Relaxed surfaces of CaY2O4 (Fd-3m)

Miller indices refer to the conventional cell with roughly a = 9.7 Å. A slab's termination, or an adsorbate's site, needn't be the most stable one. Unless it was free, the lattice is the bulk crystal's, which may come from another functional.

A (100) slab (12 Ca, 48 O and 24 Y atoms), relaxed in r2SCAN with the first 30 atoms held:
84
Lattice="6.7886 0 0 0 13.5771 0 0 0 29.7007" pbc="T T F"
Ca 3.394 1.697 12.45
Ca 3.394 8.486 12.45
O 0 3.571 13.526
O 0 6.612 13.526
O 0 10.359 13.526
O 0 13.401 13.526
Y 1.697 5.091 13.65
Y 5.091 5.091 13.65
Y 1.697 11.88 13.65
Y 5.091 11.88 13.65
O 3.394 3.571 13.775
O 3.394 6.612 13.775
O 3.394 10.359 13.775
O 3.394 13.401 13.775
Ca 0 1.697 14.85
Ca 0 8.486 14.85
O 1.874 5.091 15.926
O 4.915 5.091 15.926
O 1.874 11.88 15.926
O 4.915 11.88 15.926
Y 3.394 0 16.05
Y 3.394 3.394 16.05
Y 3.394 6.789 16.05
Y 3.394 10.183 16.05
O 1.874 1.697 16.175
O 4.915 1.697 16.175
O 1.874 8.486 16.175
O 4.915 8.486 16.175
Ca 0 5.091 17.25
Ca 0 11.88 17.25
Ca 1.274 11.88 8.519
O 3.16 0.033 8.779
O 3.16 10.149 8.779
Y 4.996 1.58 8.944
O 3.41 3.053 8.902
O 3.41 7.13 8.902
Y 4.996 8.603 8.944
O 0.024 0.083 8.994
Y 1.71 1.745 8.964
O 6.684 2.956 9.027
O 6.684 7.227 9.027
Y 1.71 8.437 8.964
O 0.024 10.1 8.994
Ca 3.396 5.091 9.911
Ca 3.655 11.88 10.138
O 5.228 1.594 11.122
O 5.228 8.588 11.122
O 1.513 1.716 11.157
Y 6.737 3.425 11.187
Y 6.737 6.758 11.187
O 1.513 8.467 11.157
Y 0.042 0.02 11.284
O 1.476 5.091 11.336
Y 0.042 10.163 11.284
O 1.574 11.88 11.256
O 5.225 5.091 11.373
O 5.379 11.88 11.45
O 3.394 3.267 18.311
O 3.394 6.916 18.311
O 3.394 0.314 18.393
Y 1.699 1.758 18.427
Y 5.089 1.758 18.427
Y 1.699 8.425 18.427
Y 5.089 8.425 18.427
O 3.394 9.869 18.393
O 0 0.184 18.522
O 0 9.999 18.522
O -0.001 3.257 18.621
O 0 6.926 18.621
Ca 3.394 5.092 19.781
O 1.505 1.527 20.678
O 5.283 1.527 20.678
O 1.505 8.657 20.678
O 5.283 8.657 20.678
Ca 3.394 10.225 20.676
Y 0 10.274 20.676
Y 0 13.488 20.676
Ca 3.394 13.536 20.677
Y 0 3.442 20.797
Y 0 6.742 20.797
O 1.409 5.092 20.873
O 5.379 5.092 20.874
O 1.622 11.88 20.948
O 5.166 11.88 20.948

A (311) slab (16 Ca, 64 O and 32 Y atoms), relaxed in r2SCAN:
112
Lattice="11.7581 0 0 3.9194 12.9991 0 0 0 26.8786" pbc="T T F"
Y 7.067 6.727 7.699
O 7.887 4.986 8.314
O 8.715 7.721 8.317
O 8.083 1.434 8.443
O 10.848 10.567 8.447
O 2.942 8.016 8.524
O 0.994 1.445 8.64
O 2.039 4.691 8.617
O 4.025 11.224 8.777
Ca 10.446 1.927 8.855
Ca 12.502 8.873 8.857
Y 2.771 2.63 9.115
Y 3.64 6.025 9.096
Y 4.643 9.231 9.146
Y 9.724 5.927 9.228
O 5.708 7.131 9.229
Y 11.846 12.379 9.156
Y 5.782 12.511 9.175
Ca 6.986 3.12 9.364
Ca 9.018 9.76 9.388
O 3.698 0.69 9.635
O 4.668 3.971 9.692
O 6.674 10.35 9.704
O 10.67 4.033 9.923
O 11.562 6.971 9.92
O 9.857 0.341 10.233
O 12.943 10.517 10.226
Y 12.663 5.007 10.483
Y 14.777 11.521 10.788
O 2.047 3.152 11.125
O 2.901 6.055 11.122
O 8.989 6.159 11.228
O 4.146 9.494 11.223
O 5.052 12.476 11.236
O 10.981 12.633 11.184
Ca 4.856 0.313 11.528
O 7.955 2.934 11.475
Ca 6.818 6.811 11.517
O 9.939 9.39 11.509
Y 3.951 4.139 11.867
Y 6.05 10.571 11.896
Y 8.797 0.877 12.088
Y 9.785 4.122 12.058
Y 10.801 7.389 12.061
Y 11.768 10.645 12.087
Ca 0.923 1.5 12.245
Ca 2.895 7.982 12.39
O 11.657 5.338 12.515
O 4.907 2.284 12.724
O 5.761 5.225 12.746
O 13.589 11.855 12.737
O 10.525 2.171 12.844
O 6.924 8.677 12.803
O 7.84 11.608 12.778
O 12.511 8.605 12.855
Y 6.819 3.286 13.394
Y 8.858 9.713 13.484
O 3.167 4.394 14.023
O 5.153 10.829 14.034
O 2.089 1.144 14.142
O 7.838 1.391 14.101
O 8.754 4.322 14.076
O 9.917 7.774 14.133
O 10.771 10.716 14.154
O 4.021 7.661 14.363
Ca 12.783 5.017 14.488
Ca 14.754 11.499 14.634
Y 3.91 2.354 14.791
Y 4.876 5.61 14.818
Y 5.893 8.877 14.821
Y 6.881 12.122 14.791
Y 9.628 2.428 14.983
Y 11.726 8.861 15.012
O 5.739 3.609 15.369
Ca 8.86 6.188 15.361
O 7.723 10.065 15.404
Ca 10.821 12.686 15.351
O 10.626 0.523 15.643
O 4.697 0.367 15.694
O 11.532 3.505 15.655
O 6.689 6.84 15.65
O 12.777 6.944 15.757
O 13.631 9.847 15.754
Y 0.9 1.478 16.091
Y 3.014 7.993 16.396
O 5.82 12.659 16.645
O 2.735 2.482 16.652
O 4.115 6.028 16.959
O 5.008 8.967 16.955
O 9.003 2.649 17.174
O 11.01 9.028 17.186
O 11.98 12.309 17.243
Ca 6.66 3.239 17.491
Ca 8.691 9.88 17.515
O 9.969 5.868 17.65
Y 9.895 0.488 17.703
Y 3.832 0.62 17.722
Y 11.034 3.768 17.733
Y 5.953 7.072 17.651
Y 12.037 6.974 17.783
Y 12.907 10.369 17.764
Ca 3.176 4.126 18.022
Ca 5.232 11.072 18.024
O 11.653 1.775 18.101
O 14.683 11.554 18.239
O 13.638 8.308 18.261
O 4.829 2.432 18.432
O 12.736 4.984 18.354
O 7.594 11.565 18.436
O 6.962 5.278 18.562
O 7.79 8.013 18.565
Y 8.611 6.272 19.179

A (100) slab (6 Ca, 24 O and 12 Y atoms), relaxed in r2SCAN with the first 14 atoms held:
42
Lattice="6.7886 0 0 0 6.7886 0 0 0 28.6254" pbc="T T F"
Ca 5.091 3.394 12.45
O 0.176 0 13.526
O 3.218 0 13.526
Y 1.697 1.697 13.65
Y 1.697 5.091 13.65
O 0.176 3.394 13.775
O 3.218 3.394 13.775
Ca 5.091 0 14.85
O 1.697 1.874 15.926
O 1.697 4.915 15.926
Y 0 3.394 16.05
Y 3.394 3.394 16.05
O 5.091 1.874 16.175
O 5.091 4.915 16.175
Ca 1.697 0 7.998
O 3.614 3.394 8.818
O 6.569 3.394 8.818
O 3.614 0 8.914
O 6.568 0 8.914
Y 5.091 1.781 8.943
Y 5.091 5.008 8.943
Ca 1.697 3.394 10.048
O 5.091 1.519 11.09
O 5.091 5.269 11.09
Y 0.002 0 11.31
Y 3.393 0 11.31
O 1.697 1.479 11.289
O 1.697 5.31 11.289
Ca 1.697 0 17.359
O 3.553 3.394 18.264
O 6.63 3.394 18.264
O 3.584 0 18.548
O 6.599 0 18.548
Y 5.091 1.717 18.517
Y 5.091 5.072 18.517
Ca 1.697 3.394 19.746
O 5.091 1.386 20.675
O 5.091 5.402 20.675
Y 0.056 0 20.779
Y 3.339 0 20.779
O 1.697 1.438 20.786
O 1.697 5.35 20.786

A (111) slab (8 Ca, 32 O and 16 Y atoms), relaxed in r2SCAN with the first 22 atoms held:
56
Lattice="6.7886 0 0 0 11.7581 0 0 0 26.3857" pbc="T T F"
O 5.091 2.94 11.591
O 1.697 8.819 11.591
O 0.176 0.102 11.735
O 3.218 0.102 11.735
O 1.697 2.736 11.735
O 3.571 5.981 11.735
O 6.612 5.981 11.735
O 5.091 8.615 11.735
Ca 1.697 4.899 12.5
Ca 5.091 10.778 12.5
Y 1.697 0.98 13.193
Y 5.091 6.859 13.193
Ca 5.091 2.94 13.886
Ca 1.697 8.819 13.886
O 0.176 1.858 14.651
O 3.218 1.858 14.651
O 5.091 5.103 14.651
O 3.571 7.737 14.651
O 6.612 7.737 14.651
O 1.697 10.982 14.651
O 1.697 4.899 14.795
O 5.091 10.778 14.795
Y 5.091 2.972 7.81
Ca 5.091 10.737 8.568
O 5.091 1.256 8.917
Ca 1.697 4.898 8.924
O 3.625 3.77 8.961
O 6.557 3.77 8.961
O 5.091 6.784 9.334
O 1.697 6.893 9.315
O 0.034 9.816 9.262
O 3.36 9.816 9.262
O 1.697 1.08 9.354
Y 0.001 7.898 10.317
Y 3.393 7.898 10.317
Y 1.697 10.723 10.311
Y 0.023 1.877 10.481
Y 3.371 1.877 10.481
Y 5.091 4.994 10.491
Y 1.697 2.845 15.895
Y 3.418 5.962 15.904
Y 6.765 5.962 15.904
Y 5.091 8.874 16.075
Y 3.395 11.699 16.069
Y 6.788 11.699 16.069
O 5.091 6.758 17.032
O 5.091 0.946 17.07
O 1.697 1.055 17.052
O 3.429 9.781 17.124
O 6.754 9.781 17.124
O 0.231 4.068 17.425
O 3.163 4.068 17.425
Ca 5.091 2.941 17.462
O 1.697 6.583 17.469
Ca 1.697 8.859 17.818
Y 1.697 4.867 18.576

A (211) slab (12 Ca, 48 O and 24 Y atoms), relaxed in r2SCAN with the first 34 atoms held:
84
Lattice="6.7886 0 0 0 16.6285 0 0 0 27.0581" pbc="T T F"
Y 1.697 0 11.569
O 1.697 3.941 11.569
Ca 1.697 6.236 11.569
Y 5.091 8.314 11.569
Ca 1.697 10.393 11.569
O 1.697 12.687 11.569
O 5.091 12.543 11.773
O 0.176 1.458 12.447
O 3.218 1.458 12.447
Y 0 13.857 12.549
Y 3.394 13.857 12.549
O 3.571 9.628 12.651
O 6.612 9.628 12.651
O 1.697 15.171 13.325
Ca 5.091 0.693 13.529
Y 1.697 2.771 13.529
Ca 5.091 4.85 13.529
O 5.091 7.145 13.529
Y 5.091 11.086 13.529
O 5.091 15.027 13.529
O 1.697 7.001 13.733
O 3.571 12.543 14.407
O 6.612 12.543 14.407
Y 0 8.314 14.509
Y 3.394 8.314 14.509
O 0.176 4.085 14.611
O 3.218 4.085 14.611
O 5.091 9.628 15.285
O 1.697 1.602 15.489
Y 1.697 5.543 15.489
O 1.697 9.484 15.489
Ca 1.697 11.779 15.489
Y 5.091 13.857 15.489
Ca 1.697 15.936 15.489
Y 5.091 2.767 7.761
O 1.697 7.151 7.777
O 5.091 7.074 7.976
Ca 1.697 5.063 8.071
O 3.62 4.018 8.516
O 6.563 4.018 8.516
Y 0.046 8.293 8.694
Y 3.348 8.293 8.694
O 3.585 13.169 8.816
O 6.598 13.169 8.816
O 5.091 1.685 9.423
Ca 5.091 11.78 9.542
Ca 5.091 14.772 9.501
Y 5.091 5.571 9.561
O 1.697 9.435 9.561
O 5.091 9.442 9.602
Y 1.697 13.726 9.612
O 1.697 1.578 9.89
O 3.558 6.94 10.454
O 6.625 6.94 10.454
Y 0.012 2.687 10.641
Y 3.382 2.687 10.641
O 0.19 15.2 10.78
O 3.204 15.2 10.78
O 5.091 4.104 11.29
O 5.091 1.399 15.717
O 0.178 7.103 16.417
O 3.216 7.103 16.417
Y 0.015 2.771 16.591
Y 3.379 2.771 16.591
O 3.524 15.041 16.569
O 6.659 15.041 16.569
O 1.697 4.15 17.133
O 5.091 4.03 17.191
Ca 5.091 6.084 17.172
Y 1.697 8.366 17.367
Ca 5.091 10.353 17.449
Y 5.091 0.116 17.553
O 5.091 12.593 17.573
O 1.697 12.38 17.854
O 0.01 1.224 18.189
O 3.384 1.224 18.189
Y 3.401 13.985 18.385
Y 6.782 13.985 18.385
O 0.243 9.673 18.539
O 3.151 9.673 18.539
O 5.091 15.037 19.144
Ca 1.697 0.512 19.262
Y 1.697 10.886 19.28
O 1.697 14.867 19.402
